Relaxed surfaces of Cd2OSe (I-42d)

Miller indices refer to the conventional cell with roughly a = 5.7 Å, c = 11.1 Å. A slab's termination, or an adsorbate's site, needn't be the most stable one. Unless it was free, the lattice is the bulk crystal's, which may come from another functional.

A (102) slab (24 Cd, 12 O and 12 Se atoms), relaxed in r2SCAN:
48
Lattice="5.6081 0 0 0 15.6856 0 0 0 24.7185" pbc="T T F"
Se 2.919 1.807 6.996
Se 2.762 13.588 7.067
Cd 1.919 4.069 7.574
O 2.774 5.946 7.744
O 2.733 9.91 7.741
Cd 2.208 7.923 7.787
Cd 1.368 15.636 7.868
Cd 1.55 11.599 8.158
Cd 4.374 13.708 9.168
Se 5.579 3.768 9.318
Se 5.579 7.872 9.302
Cd 4.204 10.1 9.325
Cd 4.02 1.621 9.429
O 5.49 15.622 9.42
O 5.517 11.845 9.542
Cd 3.967 5.83 9.564
Cd 1.182 0.243 11.21
O 2.69 1.87 11.219
Cd 1.714 3.88 11.325
Se 2.694 13.731 11.256
O 2.754 5.826 11.433
Se 2.682 9.811 11.495
Cd 0.897 11.805 11.547
Cd 1.329 7.521 11.559
Cd 3.701 1.787 13.171
Se 5.486 3.781 13.223
Cd 4.133 6.071 13.159
O 5.558 7.766 13.285
Cd 4.518 9.712 13.393
O 5.494 11.721 13.499
Cd 3.986 13.349 13.508
Se 5.498 15.546 13.462
O 2.713 1.747 15.176
Cd 1.163 7.762 15.155
Cd 1.216 11.971 15.29
O 2.686 13.655 15.298
Cd 1.4 3.492 15.393
Se 2.775 5.72 15.416
Se 2.775 9.824 15.4
Cd 1.57 15.57 15.551
Cd 4.354 1.993 16.56
Cd 5.012 5.669 16.931
Cd 4.172 13.641 16.85
O 5.537 3.682 16.977
O 5.578 7.646 16.975
Cd 4.723 9.523 17.144
Se 5.566 0.004 17.651
Se 0.115 11.785 17.722

A (110) slab (12 Cd, 6 O and 6 Se atoms), relaxed in r2SCAN:
24
Lattice="6.7664 0 0 -2.1184 6.4263 0 0 0 24.8375" pbc="T T F"
Se 1.406 6.388 7.098
O 5.578 3.314 7.665
Cd -0.837 5.373 7.75
Cd 3.716 2.395 7.96
Cd 0.172 2.597 9.171
O 2.267 3.229 9.377
Cd 2.115 5.455 9.509
Se 6.686 0.05 9.649
Cd 3.184 2.235 11.169
O 3.346 0.02 11.307
Se 5.629 3.249 11.449
Cd -0.824 5.851 11.869
Cd 2.559 5.851 12.968
Se 2.246 3.249 13.389
O 6.729 0.02 13.53
Cd -0.199 2.235 13.669
Se 3.302 0.05 15.189
Cd -1.268 5.455 15.328
O 5.651 3.229 15.461
Cd 3.555 2.597 15.666
Cd 0.332 2.395 16.877
Cd 2.546 5.373 17.088
O 2.194 3.314 17.173
Se -1.978 6.388 17.739

A (101) slab (24 Cd, 12 O and 12 Se atoms), relaxed in r2SCAN with the first 22 atoms held:
48
Lattice="5.6081 0 0 0 12.3161 0 0 0 29.3589" pbc="T T F"
Se 0 2.328 11.559
Se 2.804 8.486 11.559
Cd 3.822 0.469 12.183
Cd 1.018 6.627 12.183
Se 2.804 4.768 12.807
Se 0 10.926 12.807
Cd 1.402 2.734 13.773
Cd 4.206 8.893 13.773
O 2.804 1.051 14.055
O 0 7.209 14.055
Cd 4.59 5.35 14.679
Cd 1.786 11.508 14.679
O 0 3.491 15.304
O 2.804 9.65 15.304
Cd 4.206 1.808 15.585
Cd 1.402 7.966 15.585
Se 2.804 5.932 16.552
Se 0 12.09 16.552
Cd 1.018 4.073 17.176
Cd 3.822 10.231 17.176
Se 2.804 2.215 17.8
Se 0 8.373 17.8
Se 0.891 0.087 7.502
Se 2.735 7.576 7.505
Cd 1.46 9.806 7.748
Cd 1.664 5.65 8.964
Cd 4.524 11.741 9.042
O 2.617 3.776 9.211
O 5.536 9.781 9.305
Cd 1.791 1.808 9.504
Cd 4.476 7.904 9.558
O 5.561 6.098 10.258
O 2.878 12.265 10.281
Cd 4.216 4.336 10.562
Cd 1.485 10.578 10.71
Cd 4.289 6.28 18.649
Cd 1.412 0.206 18.797
O 0.073 4.594 19.078
O 2.757 10.761 19.101
Cd 1.672 8.955 19.801
Cd 4.595 2.735 19.855
O 5.421 0.766 20.148
O 2.732 7.078 20.054
Cd 1.72 5.118 20.317
Cd 4.468 11.209 20.394
Cd 4.264 7.052 21.611
Se 3.695 4.455 21.857
Se 5.539 9.282 21.854

A (103) slab (32 Cd, 16 O and 16 Se atoms), relaxed in r2SCAN with the first 22 atoms held:
64
Lattice="10.4252 0 0 3.0168 10.8028 0 0 0 26.6285" pbc="T T F"
O 7.962 0.688 11.4
O 9.471 6.089 11.4
Cd 10.088 1.151 11.783
Cd 11.597 6.552 11.783
O 2.75 5.055 12.166
O 4.258 10.456 12.166
Cd 3.16 0.573 12.759
Cd 4.669 5.975 12.759
Se 6.454 4.02 12.931
Se 7.962 9.422 12.931
Cd 8.787 5.224 13.314
Cd 10.295 10.625 13.314
Se 10.158 2.986 13.697
Se 11.667 8.387 13.697
Cd 2.272 3.732 13.87
Cd 3.781 9.134 13.87
O 3.437 1.951 14.463
O 4.946 7.353 14.463
Cd 5.563 2.414 14.845
Cd 7.071 7.816 14.845
O 7.141 0.917 15.228
O 8.65 6.318 15.228
Se 8.431 0.59 7.142
Se 9.625 5.546 7.143
Cd 8.629 3.111 7.481
Cd 0.351 0.573 8.136
Cd 12.024 5.843 8.063
O 3.336 4.794 8.55
O 4.925 10.154 8.652
Cd 5.363 4.948 8.996
Cd 6.945 10.341 9.047
O 7.18 3.814 9.105
O 8.743 9.349 9.251
Cd 10.645 10.274 9.502
Se 12.229 8.067 9.641
Cd 8.979 4.993 9.669
Se 10.712 2.77 9.763
Cd 2.678 3.752 10.348
Cd 4.173 9.049 10.377
Se 4.274 1.715 10.577
Se 5.859 7.037 10.561
Cd 6.822 2.454 10.812
Cd 8.412 7.934 10.797
Cd 9.038 1.813 15.792
Cd 10.505 7.366 15.86
Se 1.809 5.288 16.049
Se 3.419 10.665 16.057
Cd 2.853 0.705 16.266
Cd 4.258 6.205 16.265
Se 5.792 4.127 16.87
Cd 8.406 5.113 16.935
Se 7.377 9.432 16.991
Cd 9.873 10.504 17.147
O 11.038 8.735 17.397
Cd 1.06 3.238 17.545
O 9.355 3.184 17.492
Cd 2.667 8.635 17.651
O 2.68 2.027 18.004
O 4.324 7.448 18.047
Cd 4.645 2.274 18.523
Cd 6.344 7.433 18.546
Cd 7.806 3.341 19.16
Se 6.674 1.083 19.499
Se 8.236 5.933 19.47
